Relaxed structures from a DFT study of Ir(CH3C(O)CC(CH3)O)(acac)2 adsorbed on Ir(111)

They can include metastable forms and reference structures, such as a clean host or a free molecule. Learned potentials proposed many of the starting structures, and made any amorphous part.

A slab (C15H20Ir151O6), relaxed in rev-vdW-DF2 with the first 100 atoms held:
192
Lattice="13.643 0 0 -6.8215 11.8152 0 0 0 32.5" pbc="T T F"
Ir 1.364 0.788 6
Ir 4.093 0.788 6
Ir 6.821 0.788 6
Ir 9.55 0.788 6
Ir 12.279 0.788 6
Ir 0 3.151 6
Ir 2.729 3.151 6
Ir 5.457 3.151 6
Ir 8.186 3.151 6
Ir 10.914 3.151 6
Ir -1.364 5.514 6
Ir 1.364 5.514 6
Ir 4.093 5.514 6
Ir 6.822 5.514 6
Ir 9.55 5.514 6
Ir -2.729 7.877 6
Ir 0 7.877 6
Ir 2.729 7.877 6
Ir 5.457 7.877 6
Ir 8.186 7.877 6
Ir -4.093 10.24 6
Ir -1.364 10.24 6
Ir 1.364 10.24 6
Ir 4.093 10.24 6
Ir 6.822 10.24 6
Ir 0 0 8.228
Ir 2.729 0 8.228
Ir 5.457 0 8.228
Ir 8.186 0 8.228
Ir 10.914 0 8.228
Ir -1.364 2.363 8.228
Ir 1.364 2.363 8.228
Ir 4.093 2.363 8.228
Ir 6.822 2.363 8.228
Ir 9.55 2.363 8.228
Ir -2.729 4.726 8.228
Ir 0 4.726 8.228
Ir 2.729 4.726 8.228
Ir 5.457 4.726 8.228
Ir 8.186 4.726 8.228
Ir -4.093 7.089 8.228
Ir -1.364 7.089 8.228
Ir 1.364 7.089 8.228
Ir 4.093 7.089 8.228
Ir 6.821 7.089 8.228
Ir -5.457 9.452 8.228
Ir -2.729 9.452 8.228
Ir 0 9.452 8.228
Ir 2.729 9.452 8.228
Ir 5.457 9.452 8.228
Ir 0 1.575 10.456
Ir 2.729 1.575 10.456
Ir 5.457 1.575 10.456
Ir 8.186 1.575 10.456
Ir 10.914 1.575 10.456
Ir -1.364 3.938 10.456
Ir 1.364 3.938 10.456
Ir 4.093 3.938 10.456
Ir 6.822 3.938 10.456
Ir 9.55 3.938 10.456
Ir -2.729 6.301 10.456
Ir 0 6.301 10.456
Ir 2.729 6.301 10.456
Ir 5.457 6.301 10.456
Ir 8.186 6.301 10.456
Ir -4.093 8.665 10.456
Ir -1.364 8.665 10.456
Ir 1.364 8.665 10.456
Ir 4.093 8.665 10.456
Ir 6.821 8.665 10.456
Ir -5.457 11.027 10.456
Ir -2.729 11.027 10.456
Ir 0 11.027 10.456
Ir 2.729 11.027 10.456
Ir 5.457 11.027 10.456
Ir 1.364 0.788 12.684
Ir 4.093 0.788 12.684
Ir 6.821 0.788 12.684
Ir 9.55 0.788 12.684
Ir 12.279 0.788 12.684
Ir 0 3.151 12.684
Ir 2.729 3.151 12.684
Ir 5.457 3.151 12.684
Ir 8.186 3.151 12.684
Ir 10.914 3.151 12.684
Ir -1.364 5.514 12.684
Ir 1.364 5.514 12.684
Ir 4.093 5.514 12.684
Ir 6.822 5.514 12.684
Ir 9.55 5.514 12.684
Ir -2.729 7.877 12.684
Ir 0 7.877 12.684
Ir 2.729 7.877 12.684
Ir 5.457 7.877 12.684
Ir 8.186 7.877 12.684
Ir -4.093 10.24 12.684
Ir -1.364 10.24 12.684
Ir 1.364 10.24 12.684
Ir 4.093 10.24 12.684
Ir 6.822 10.24 12.684
Ir 2.733 0.006 14.917
Ir 10.926 0.004 14.891
Ir -1.356 2.378 14.907
Ir 1.363 2.376 14.925
Ir 4.082 2.36 14.92
Ir 6.821 2.365 14.892
Ir 9.555 2.366 14.893
Ir -2.724 4.724 14.896
Ir 2.711 4.723 14.922
Ir 5.45 4.722 14.901
Ir 8.185 4.728 14.896
Ir -4.089 7.087 14.901
Ir -1.36 7.089 14.919
Ir 1.347 7.093 14.947
Ir 4.07 7.074 14.92
Ir 6.819 7.088 14.893
Ir -2.718 9.443 14.903
Ir -0.005 9.447 14.906
Ir 2.729 9.448 14.901
Ir -5.449 9.452 14.888
Ir 5.461 9.453 14.891
Ir -6.81 11.811 14.889
Ir -1.367 11.813 14.894
Ir 1.369 11.813 14.891
Ir -0.005 4.734 14.955
Ir 0.005 1.531 17.111
Ir 2.766 1.555 17.142
Ir 5.479 1.583 17.077
Ir 8.191 1.586 17.082
Ir 10.893 1.564 17.069
Ir 4.12 3.948 17.087
Ir 6.826 3.938 17.087
Ir 9.543 3.937 17.08
Ir -2.776 6.28 17.071
Ir -0.056 6.319 17.138
Ir 2.738 6.28 17.12
Ir 5.457 6.303 17.085
Ir 8.17 6.303 17.084
Ir -4.091 8.66 17.08
Ir 1.401 8.737 17.146
Ir 4.119 8.666 17.061
Ir 6.831 8.657 17.083
Ir -5.461 10.987 17.066
Ir -2.712 11.008 17.074
Ir 2.752 11.05 17.064
Ir 5.469 11.026 17.075
Ir -0.004 11.08 17.063
Ir -1.401 3.918 17.189
Ir -1.342 8.691 17.207
Ir 1.369 3.907 17.252
C 0.494 2.636 18.772
O -0.46 6.81 19.114
O 2.561 1.546 19.215
C -0.561 8.226 19.176
C 0.78 8.916 19.224
C -0.675 3.382 19.312
H 11.571 1.718 19.543
H 0.626 9.978 19.463
Ir 1.19 5.716 19.59
C 1.48 2.048 19.66
O 2.501 7.272 19.833
C 2.054 8.471 19.762
H 2.804 10.5 19.908
C 11.837 2.666 20.039
O -0.339 4.481 19.99
O 2.811 4.589 20.047
H 10.947 3.308 20.081
H -2.488 8.109 20.149
H 4.019 9.217 20.228
C -1.521 8.61 20.29
H -1.685 9.697 20.293
C 2.967 9.509 20.355
H 5.43 4.417 20.599
H 4.573 2.879 20.703
C 1.264 1.94 21.138
H 12.153 2.45 21.075
C 4.698 3.853 21.201
C 3.393 4.597 21.192
H 0.54 1.131 21.331
H -1.094 8.298 21.261
H 2.747 9.57 21.436
H 0.847 2.871 21.546
H 2.208 1.688 21.636
O 0.868 6.21 21.564
H 5.092 3.715 22.214
C 2.904 5.21 22.36
C 1.711 5.927 22.497
H 3.509 5.093 23.258
C 1.304 6.457 23.846
H 1.249 7.556 23.806
H 0.296 6.093 24.094
H 2.005 6.16 24.634

A slab (C15H20Ir151O6), relaxed in rev-vdW-DF2 with the first 100 atoms held:
192
Lattice="13.643 0 0 -6.8215 11.8152 0 0 0 32.5" pbc="T T F"
Ir 1.364 0.788 6
Ir 4.093 0.788 6
Ir 6.821 0.788 6
Ir 9.55 0.788 6
Ir 12.279 0.788 6
Ir 0 3.151 6
Ir 2.729 3.151 6
Ir 5.457 3.151 6
Ir 8.186 3.151 6
Ir 10.914 3.151 6
Ir -1.364 5.514 6
Ir 1.364 5.514 6
Ir 4.093 5.514 6
Ir 6.822 5.514 6
Ir 9.55 5.514 6
Ir -2.729 7.877 6
Ir 0 7.877 6
Ir 2.729 7.877 6
Ir 5.457 7.877 6
Ir 8.186 7.877 6
Ir -4.093 10.24 6
Ir -1.364 10.24 6
Ir 1.364 10.24 6
Ir 4.093 10.24 6
Ir 6.822 10.24 6
Ir 0 0 8.228
Ir 2.729 0 8.228
Ir 5.457 0 8.228
Ir 8.186 0 8.228
Ir 10.914 0 8.228
Ir -1.364 2.363 8.228
Ir 1.364 2.363 8.228
Ir 4.093 2.363 8.228
Ir 6.822 2.363 8.228
Ir 9.55 2.363 8.228
Ir -2.729 4.726 8.228
Ir 0 4.726 8.228
Ir 2.729 4.726 8.228
Ir 5.457 4.726 8.228
Ir 8.186 4.726 8.228
Ir -4.093 7.089 8.228
Ir -1.364 7.089 8.228
Ir 1.364 7.089 8.228
Ir 4.093 7.089 8.228
Ir 6.821 7.089 8.228
Ir -5.457 9.452 8.228
Ir -2.729 9.452 8.228
Ir 0 9.452 8.228
Ir 2.729 9.452 8.228
Ir 5.457 9.452 8.228
Ir 0 1.575 10.456
Ir 2.729 1.575 10.456
Ir 5.457 1.575 10.456
Ir 8.186 1.575 10.456
Ir 10.914 1.575 10.456
Ir -1.364 3.938 10.456
Ir 1.364 3.938 10.456
Ir 4.093 3.938 10.456
Ir 6.822 3.938 10.456
Ir 9.55 3.938 10.456
Ir -2.729 6.301 10.456
Ir 0 6.301 10.456
Ir 2.729 6.301 10.456
Ir 5.457 6.301 10.456
Ir 8.186 6.301 10.456
Ir -4.093 8.665 10.456
Ir -1.364 8.665 10.456
Ir 1.364 8.665 10.456
Ir 4.093 8.665 10.456
Ir 6.821 8.665 10.456
Ir -5.457 11.027 10.456
Ir -2.729 11.027 10.456
Ir 0 11.027 10.456
Ir 2.729 11.027 10.456
Ir 5.457 11.027 10.456
Ir 1.364 0.788 12.684
Ir 4.093 0.788 12.684
Ir 6.821 0.788 12.684
Ir 9.55 0.788 12.684
Ir 12.279 0.788 12.684
Ir 0 3.151 12.684
Ir 2.729 3.151 12.684
Ir 5.457 3.151 12.684
Ir 8.186 3.151 12.684
Ir 10.914 3.151 12.684
Ir -1.364 5.514 12.684
Ir 1.364 5.514 12.684
Ir 4.093 5.514 12.684
Ir 6.822 5.514 12.684
Ir 9.55 5.514 12.684
Ir -2.729 7.877 12.684
Ir 0 7.877 12.684
Ir 2.729 7.877 12.684
Ir 5.457 7.877 12.684
Ir 8.186 7.877 12.684
Ir -4.093 10.24 12.684
Ir -1.364 10.24 12.684
Ir 1.364 10.24 12.684
Ir 4.093 10.24 12.684
Ir 6.822 10.24 12.684
Ir -0.001 0 14.893
Ir 1.366 2.356 14.894
Ir 4.099 2.356 14.888
Ir 6.818 2.357 14.891
Ir 9.545 2.361 14.889
Ir 12.274 2.359 14.886
Ir -2.733 4.744 14.918
Ir 0.001 4.726 14.894
Ir 2.735 4.724 14.895
Ir 5.465 4.739 14.913
Ir 8.183 4.738 14.904
Ir -4.096 7.106 14.927
Ir -1.373 7.089 14.923
Ir 1.368 7.097 14.912
Ir 4.117 7.081 14.935
Ir 0.004 9.435 14.942
Ir 2.72 9.438 14.914
Ir 5.476 9.444 14.918
Ir -5.438 9.455 14.922
Ir -2.712 9.462 14.924
Ir -4.082 11.813 14.898
Ir -1.376 11.804 14.904
Ir 1.356 11.802 14.893
Ir 4.091 11.808 14.884
Ir 6.829 7.104 14.95
Ir -0.019 1.592 17.068
Ir 2.736 1.618 17.069
Ir 5.452 1.57 17.084
Ir 8.18 1.561 17.079
Ir 10.908 1.57 17.079
Ir -1.357 3.918 17.076
Ir 1.36 3.929 17.082
Ir 4.088 3.928 17.077
Ir 6.822 3.88 17.062
Ir 9.544 3.891 17.068
Ir -2.759 6.25 17.122
Ir 0.016 6.252 17.062
Ir 2.739 6.277 17.07
Ir 8.191 6.262 17.139
Ir -1.348 8.65 17.118
Ir -4.064 8.677 17.092
Ir 4.097 8.675 17.074
Ir 6.826 8.719 17.148
Ir -0.016 11.047 17.073
Ir 2.728 11.04 17.073
Ir -5.483 11.071 17.091
Ir 5.419 11.056 17.065
Ir 5.479 6.298 17.169
Ir 1.379 8.655 17.226
Ir -2.781 11.063 17.233
C -5.135 10.909 19.133
O 5.832 6.134 19.234
C 8.223 6.222 19.184
O -3.06 6.586 19.234
C -3.614 10.606 19.181
O 7.02 8.978 19.263
O -3.516 9.185 19.293
C 1.468 8.555 19.468
H 1.515 0.066 19.622
Ir -1.775 8.188 19.614
H 2.543 8.677 19.639
C 6.956 6.023 19.837
H 2.939 6.315 19.848
C 7.663 9.893 19.825
C 9.402 6.484 19.876
C 0.99 7.247 19.9
C 0.704 9.701 19.929
H 2.369 11.066 19.862
O -0.243 6.958 20.046
O -0.558 9.69 20.113
H 3.583 0.629 20.211
H 1.575 5.211 20.243
H -1.829 11.365 20.192
H 7.63 -0.001 20.326
C -2.916 11.396 20.278
C 1.976 6.224 20.373
C 1.432 10.917 20.42
H 5.857 4.996 21.335
C 6.777 5.591 21.275
C 7.515 9.997 21.316
H -3.198 10.997 21.272
C 9.56 6.712 21.355
H 2.156 6.4 21.451
H -3.201 7.351 21.532
H 1.683 10.763 21.485
H 7.62 4.996 21.643
H 7.06 10.971 21.562
H 6.883 9.189 21.704
H 8.692 7.2 21.808
H -5.138 9.976 21.797
H 9.743 5.757 21.876
H 6.651 6.466 21.932

A slab (C15H20Ir151O6), relaxed in rev-vdW-DF2 with the first 100 atoms held:
192
Lattice="13.643 0 0 -6.8215 11.8152 0 0 0 32.5" pbc="T T F"
Ir 1.364 0.788 6
Ir 4.093 0.788 6
Ir 6.821 0.788 6
Ir 9.55 0.788 6
Ir 12.279 0.788 6
Ir 0 3.151 6
Ir 2.729 3.151 6
Ir 5.457 3.151 6
Ir 8.186 3.151 6
Ir 10.914 3.151 6
Ir -1.364 5.514 6
Ir 1.364 5.514 6
Ir 4.093 5.514 6
Ir 6.822 5.514 6
Ir 9.55 5.514 6
Ir -2.729 7.877 6
Ir 0 7.877 6
Ir 2.729 7.877 6
Ir 5.457 7.877 6
Ir 8.186 7.877 6
Ir -4.093 10.24 6
Ir -1.364 10.24 6
Ir 1.364 10.24 6
Ir 4.093 10.24 6
Ir 6.822 10.24 6
Ir 0 0 8.228
Ir 2.729 0 8.228
Ir 5.457 0 8.228
Ir 8.186 0 8.228
Ir 10.914 0 8.228
Ir -1.364 2.363 8.228
Ir 1.364 2.363 8.228
Ir 4.093 2.363 8.228
Ir 6.822 2.363 8.228
Ir 9.55 2.363 8.228
Ir -2.729 4.726 8.228
Ir 0 4.726 8.228
Ir 2.729 4.726 8.228
Ir 5.457 4.726 8.228
Ir 8.186 4.726 8.228
Ir -4.093 7.089 8.228
Ir -1.364 7.089 8.228
Ir 1.364 7.089 8.228
Ir 4.093 7.089 8.228
Ir 6.821 7.089 8.228
Ir -5.457 9.452 8.228
Ir -2.729 9.452 8.228
Ir 0 9.452 8.228
Ir 2.729 9.452 8.228
Ir 5.457 9.452 8.228
Ir 0 1.575 10.456
Ir 2.729 1.575 10.456
Ir 5.457 1.575 10.456
Ir 8.186 1.575 10.456
Ir 10.914 1.575 10.456
Ir -1.364 3.938 10.456
Ir 1.364 3.938 10.456
Ir 4.093 3.938 10.456
Ir 6.822 3.938 10.456
Ir 9.55 3.938 10.456
Ir -2.729 6.301 10.456
Ir 0 6.301 10.456
Ir 2.729 6.301 10.456
Ir 5.457 6.301 10.456
Ir 8.186 6.301 10.456
Ir -4.093 8.665 10.456
Ir -1.364 8.665 10.456
Ir 1.364 8.665 10.456
Ir 4.093 8.665 10.456
Ir 6.821 8.665 10.456
Ir -5.457 11.027 10.456
Ir -2.729 11.027 10.456
Ir 0 11.027 10.456
Ir 2.729 11.027 10.456
Ir 5.457 11.027 10.456
Ir 1.364 0.788 12.684
Ir 4.093 0.788 12.684
Ir 6.821 0.788 12.684
Ir 9.55 0.788 12.684
Ir 12.279 0.788 12.684
Ir 0 3.151 12.684
Ir 2.729 3.151 12.684
Ir 5.457 3.151 12.684
Ir 8.186 3.151 12.684
Ir 10.914 3.151 12.684
Ir -1.364 5.514 12.684
Ir 1.364 5.514 12.684
Ir 4.093 5.514 12.684
Ir 6.822 5.514 12.684
Ir 9.55 5.514 12.684
Ir -2.729 7.877 12.684
Ir 0 7.877 12.684
Ir 2.729 7.877 12.684
Ir 5.457 7.877 12.684
Ir 8.186 7.877 12.684
Ir -4.093 10.24 12.684
Ir -1.364 10.24 12.684
Ir 1.364 10.24 12.684
Ir 4.093 10.24 12.684
Ir 6.822 10.24 12.684
Ir 0.006 0.009 14.896
Ir 2.729 0.025 14.913
Ir 5.453 0.006 14.899
Ir -1.36 2.363 14.908
Ir 1.368 2.358 14.902
Ir 4.087 2.379 14.926
Ir 6.819 2.374 14.92
Ir 9.548 2.36 14.886
Ir -2.719 4.725 14.906
Ir -0.004 4.725 14.929
Ir 2.73 4.714 14.917
Ir 5.46 4.708 14.948
Ir 8.177 4.725 14.904
Ir -4.09 7.095 14.88
Ir -1.349 7.087 14.913
Ir 1.36 7.086 14.928
Ir 4.079 7.079 14.905
Ir 6.819 7.09 14.883
Ir 0.012 9.444 14.916
Ir 2.718 9.44 14.916
Ir -5.454 9.464 14.891
Ir -2.729 9.462 14.891
Ir 5.455 9.456 14.897
Ir 1.362 11.808 14.892
Ir 4.096 11.81 14.893
Ir 9.554 3.937 17.046
Ir 5.459 1.544 17.08
Ir 8.204 1.557 17.068
Ir 10.887 1.551 17.072
Ir -1.43 3.946 17.118
Ir 1.332 3.907 17.111
Ir -2.766 6.325 17.06
Ir -0.023 6.301 17.115
Ir 2.736 6.272 17.074
Ir 5.487 6.346 17.059
Ir 8.192 6.334 17.061
Ir -4.095 8.677 17.08
Ir -1.402 8.698 17.068
Ir 4.125 8.682 17.079
Ir 6.83 8.681 17.081
Ir -5.462 11.026 17.073
Ir -2.729 11.033 17.084
Ir 0.002 11.037 17.081
Ir 2.728 11.035 17.082
Ir 5.461 11.035 17.082
Ir -0.014 1.561 17.157
Ir 2.759 1.583 17.237
Ir 6.864 3.935 17.22
Ir 4.121 3.956 17.152
Ir 1.373 8.667 17.214
C 0.737 2.679 18.754
O -1.289 3.849 19.177
C 2.036 2.15 19.287
O -0.063 6.461 19.251
C 7.24 3.936 19.449
O 2.758 6.109 19.354
C 1.589 8.211 19.394
H 8.313 3.738 19.543
C -0.239 3.294 19.635
C 2.775 7.383 19.634
C 0.255 7.649 19.59
H 1.378 0.106 19.697
Ir 4.083 4.468 19.695
H 8.036 1.381 19.818
C 6.438 2.825 19.924
C 6.89 5.274 19.891
H 8.919 6.013 19.873
H 1.703 9.197 19.856
O 2.667 3.15 19.991
O 5.688 5.678 20.011
H 4.87 7.733 19.998
C 2.037 0.875 20.129
O 5.183 2.892 20.139
H -1.764 8.2 20.084
H 3.056 0.471 20.2
H 6.439 0.711 20.291
H 7.669 7.245 20.254
H -0.562 9.519 20.325
C 7.114 1.571 20.388
C 7.963 6.196 20.384
C 3.894 7.976 20.43
C -0.739 8.438 20.4
H 3.783 9.063 20.513
C -0.126 3.276 21.128
H 1.692 1.116 21.15
H 0.904 3.49 21.438
H 3.868 7.526 21.442
H 7.381 1.701 21.452
H -0.392 2.272 21.498
H 8.109 6 21.463
H -0.62 8.136 21.458
H -0.826 4.007 21.553

A slab (C15H20Ir151O6), relaxed in rev-vdW-DF2 with the first 100 atoms held:
192
Lattice="13.643 0 0 -6.8215 11.8152 0 0 0 32.5" pbc="T T F"
Ir 1.364 0.788 6
Ir 4.093 0.788 6
Ir 6.821 0.788 6
Ir 9.55 0.788 6
Ir 12.279 0.788 6
Ir 0 3.151 6
Ir 2.729 3.151 6
Ir 5.457 3.151 6
Ir 8.186 3.151 6
Ir 10.914 3.151 6
Ir -1.364 5.514 6
Ir 1.364 5.514 6
Ir 4.093 5.514 6
Ir 6.822 5.514 6
Ir 9.55 5.514 6
Ir -2.729 7.877 6
Ir 0 7.877 6
Ir 2.729 7.877 6
Ir 5.457 7.877 6
Ir 8.186 7.877 6
Ir -4.093 10.24 6
Ir -1.364 10.24 6
Ir 1.364 10.24 6
Ir 4.093 10.24 6
Ir 6.822 10.24 6
Ir 0 0 8.228
Ir 2.729 0 8.228
Ir 5.457 0 8.228
Ir 8.186 0 8.228
Ir 10.914 0 8.228
Ir -1.364 2.363 8.228
Ir 1.364 2.363 8.228
Ir 4.093 2.363 8.228
Ir 6.822 2.363 8.228
Ir 9.55 2.363 8.228
Ir -2.729 4.726 8.228
Ir 0 4.726 8.228
Ir 2.729 4.726 8.228
Ir 5.457 4.726 8.228
Ir 8.186 4.726 8.228
Ir -4.093 7.089 8.228
Ir -1.364 7.089 8.228
Ir 1.364 7.089 8.228
Ir 4.093 7.089 8.228
Ir 6.821 7.089 8.228
Ir -5.457 9.452 8.228
Ir -2.729 9.452 8.228
Ir 0 9.452 8.228
Ir 2.729 9.452 8.228
Ir 5.457 9.452 8.228
Ir 0 1.575 10.456
Ir 2.729 1.575 10.456
Ir 5.457 1.575 10.456
Ir 8.186 1.575 10.456
Ir 10.914 1.575 10.456
Ir -1.364 3.938 10.456
Ir 1.364 3.938 10.456
Ir 4.093 3.938 10.456
Ir 6.822 3.938 10.456
Ir 9.55 3.938 10.456
Ir -2.729 6.301 10.456
Ir 0 6.301 10.456
Ir 2.729 6.301 10.456
Ir 5.457 6.301 10.456
Ir 8.186 6.301 10.456
Ir -4.093 8.665 10.456
Ir -1.364 8.665 10.456
Ir 1.364 8.665 10.456
Ir 4.093 8.665 10.456
Ir 6.821 8.665 10.456
Ir -5.457 11.027 10.456
Ir -2.729 11.027 10.456
Ir 0 11.027 10.456
Ir 2.729 11.027 10.456
Ir 5.457 11.027 10.456
Ir 1.364 0.788 12.684
Ir 4.093 0.788 12.684
Ir 6.821 0.788 12.684
Ir 9.55 0.788 12.684
Ir 12.279 0.788 12.684
Ir 0 3.151 12.684
Ir 2.729 3.151 12.684
Ir 5.457 3.151 12.684
Ir 8.186 3.151 12.684
Ir 10.914 3.151 12.684
Ir -1.364 5.514 12.684
Ir 1.364 5.514 12.684
Ir 4.093 5.514 12.684
Ir 6.822 5.514 12.684
Ir 9.55 5.514 12.684
Ir -2.729 7.877 12.684
Ir 0 7.877 12.684
Ir 2.729 7.877 12.684
Ir 5.457 7.877 12.684
Ir 8.186 7.877 12.684
Ir -4.093 10.24 12.684
Ir -1.364 10.24 12.684
Ir 1.364 10.24 12.684
Ir 4.093 10.24 12.684
Ir 6.822 10.24 12.684
Ir -1.358 2.357 14.884
Ir 1.37 2.352 14.887
Ir 4.1 2.35 14.889
Ir 6.823 2.361 14.892
Ir 9.562 2.359 14.877
Ir -2.725 4.733 14.91
Ir 0.002 4.725 14.895
Ir 2.731 4.722 14.892
Ir 5.454 4.729 14.896
Ir 8.187 4.728 14.892
Ir -4.086 7.095 14.914
Ir -1.374 7.101 14.94
Ir 1.363 7.091 14.894
Ir 4.09 7.107 14.912
Ir 6.819 7.097 14.893
Ir -5.45 9.447 14.911
Ir -2.718 9.447 14.923
Ir 5.45 9.449 14.906
Ir 2.726 9.456 14.925
Ir -4.078 11.803 14.9
Ir -1.335 11.787 14.941
Ir 1.379 11.809 14.904
Ir 4.086 11.801 14.91
Ir 6.825 11.807 14.898
Ir 0.013 9.443 14.967
Ir 8.177 1.637 17.047
Ir 0.011 1.572 17.081
Ir 2.732 1.577 17.08
Ir 5.453 1.592 17.081
Ir 10.942 1.601 17.07
Ir -1.349 3.908 17.072
Ir 1.369 3.914 17.082
Ir 4.096 3.926 17.079
Ir 9.541 3.924 17.061
Ir 6.811 3.951 17.082
Ir -2.744 6.236 17.115
Ir 0.002 6.238 17.076
Ir 2.734 6.236 17.058
Ir 5.457 6.303 17.081
Ir 8.146 6.285 17.067
Ir 1.33 8.586 17.11
Ir 6.819 8.653 17.086
Ir -5.458 11.031 17.073
Ir 5.497 11.04 17.069
Ir -2.728 11.064 17.127
Ir 0.023 11.082 17.132
Ir -4.111 8.675 17.163
Ir 4.072 8.65 17.209
Ir 2.779 11.108 17.233
Ir -1.393 8.649 17.291
C -2.877 8.684 18.843
O 1.959 8.244 19.091
O -2.929 6.323 19.174
C 3.226 8.906 19.181
O 0.678 10.992 19.203
C 3.135 10.391 19.252
C 2.028 11.323 19.27
Ir 0.149 9.079 19.591
C -2.668 9.941 19.601
H 8.332 1.573 19.671
C -3.009 7.489 19.666
H -4.727 10.604 19.716
H 4.049 10.829 19.671
C 9.022 0.795 20.04
H 10.05 1.176 19.966
O -0.295 7.145 19.96
H 4.122 7.173 20.099
H 3.304 0.018 20.198
H 0.581 4.607 20.217
O -1.515 10.079 20.175
C -3.767 10.763 20.224
C 4.06 8.256 20.27
H 5.08 8.667 20.264
H -1.131 4.823 20.576
C -0.121 5.037 20.954
C 0.098 6.52 21.016
H 8.769 0.593 21.096
C -3.296 7.561 21.136
H -4.287 8.015 21.296
H 3.602 8.438 21.259
H -3.855 10.468 21.286
O 0.863 9.419 21.488
H -3.295 6.55 21.561
H -2.553 8.186 21.652
H 0.036 4.554 21.925
C 0.676 7.114 22.152
C 0.99 8.466 22.347
H 0.9 6.444 22.98
H 2.5 9.445 23.509
C 1.545 8.923 23.67
H 0.854 9.649 24.124
H 1.699 8.088 24.364
